Relaxed crystal structures

SiTe (Pnma), relaxed in r2SCAN:
{"group": "Pnma", "cell": {"a": 11.851, "b": 3.945, "c": 4.867}, "sites": [["Si", "4c", 0.1353, 0.25, 0.0583], ["Te", "4c", 0.3543, 0.25, 0.9291]]}

SiS (Pnma), relaxed in vdW-DF-cx:
{"group": "Pnma", "cell": {"a": 10.122, "b": 3.482, "c": 4.178}, "sites": [["Si", "4c", 0.0381, 0.25, 0.1942], ["S", "4c", 0.3595, 0.25, 0.9922]]}

SiS (Pnma), no spin, relaxed in r2SCAN+D4:
{"group": "Pnma", "cell": {"a": 10.529, "b": 3.462, "c": 4.175}, "sites": [["Si", "4c", 0.0322, 0.25, 0.1945], ["S", "4c", 0.3655, 0.25, 0.9878]]}
